Relaxed point defects in Si2N2O (Cmc21)

Each is one defect in a periodic cell, named by the atoms that it adds and removes. Nearby atoms may have rearranged, and its site needn't be the most stable one. Unless it was free, the lattice is the bulk crystal's, which may come from another functional.

One interstitial He atom (HeN24O12Si24), relaxed in r2SCAN with the lattice free:
61
Lattice="-8.8918 0 -0.0002 -0.0003 -0.0024 -9.723 13.3378 -8.276 4.8598" pbc="T T T"
N -6.932 -0.69 -9.114
N -1.981 -0.689 -9.113
O -4.457 -1.63 -8.589
Si -2.883 -1.939 -8.35
Si 2.861 -1.94 -8.35
N 1.942 -4.838 -6.677
N 6.928 -4.838 -6.677
N -2.506 -2.076 -6.677
N 2.484 -2.076 -6.677
O -0.011 -1.149 -6.158
O 4.435 -3.904 -6.138
Si 1.568 -6.347 -5.918
Si 7.303 -6.347 -5.918
Si -2.876 -3.585 -5.919
Si 2.855 -3.585 -5.919
Si -7.327 -0.829 -5.919
Si -1.586 -0.829 -5.919
N -2.475 -3.43 -4.254
N 2.454 -3.43 -4.254
N 1.958 -6.2 -4.247
N 6.913 -6.2 -4.247
N -6.949 -0.679 -4.246
N -1.964 -0.679 -4.246
O 4.435 -7.214 -3.744
O -0.011 -4.395 -3.727
O -4.456 -1.635 -3.733
Si 6.015 -7.466 -3.493
Si 11.747 -7.466 -3.493
He 4.434 -4.884 -3.515
Si 1.565 -4.692 -3.49
Si 7.306 -4.692 -3.49
Si -2.876 -1.932 -3.491
Si 2.855 -1.932 -3.491
N 6.387 -7.595 -1.817
N 11.375 -7.595 -1.817
N 1.949 -4.835 -1.818
N 6.922 -4.835 -1.817
N -2.502 -2.077 -1.818
N 2.481 -2.077 -1.817
O 8.881 -6.657 -1.306
O 4.436 -3.889 -1.268
O -0.01 -1.146 -1.293
Si 1.566 -6.345 -1.061
Si 7.305 -6.345 -1.061
Si -2.878 -3.583 -1.054
Si 2.858 -3.583 -1.054
Si -7.326 -0.828 -1.059
Si -1.587 -0.828 -1.059
N 1.939 -6.201 0.613
N 6.932 -6.201 0.614
N -2.498 -3.443 0.618
N 2.477 -3.443 0.618
O 4.435 -7.128 1.129
O -0.01 -4.376 1.132
Si 6.011 -7.447 1.371
Si 11.752 -7.447 1.371
Si 1.564 -4.693 1.373
Si 7.308 -4.693 1.373
N 6.387 -7.593 3.045
N 11.376 -7.593 3.045
O 8.882 -6.662 3.576
